Relaxed crystal structures

AlGe (P-1), relaxed in r2SCAN:
{"group": "P-1", "cell": {"a": 4.242, "b": 4.25, "c": 5.83, "alpha": 69.37, "beta": 72.01, "gamma": 60.81}, "sites": [["Al", "2i", 0.2377, 0.1179, 0.3067], ["Ge", "2i", 0.0796, 0.1924, 0.7865]]}

TiGe (P213), relaxed in r2SCAN:
{"group": "P2_13", "cell": {"a": 5.068}, "sites": [["Ti", "4a", 0.108, 0.108, 0.108], ["Ge", "4a", 0.4078, 0.4078, 0.4078]]}

TaGe (P213), relaxed in LDA:
{"group": "P2_13", "cell": {"a": 5.047}, "sites": [["Ta", "4a", 0.1101, 0.1101, 0.1101], ["Ge", "4a", 0.4031, 0.4031, 0.4031]]}

AlGe (Pnnm), relaxed in r2SCAN:
{"group": "Pnnm", "cell": {"a": 5.913, "b": 6.724, "c": 4.306}, "sites": [["Al", "4g", 0.1074, 0.181, 0], ["Ge", "4g", 0.3531, 0.8624, 0]]}

AlGe (P21/c), relaxed in r2SCAN:
{"group": "P2_1/n", "cell": {"a": 6.736, "b": 5.828, "c": 4.29, "beta": 89.04}, "sites": [["Al", "4e", 0.1811, 0.1015, 0.0568], ["Ge", "4e", 0.8655, 0.3522, 0.0534]]}
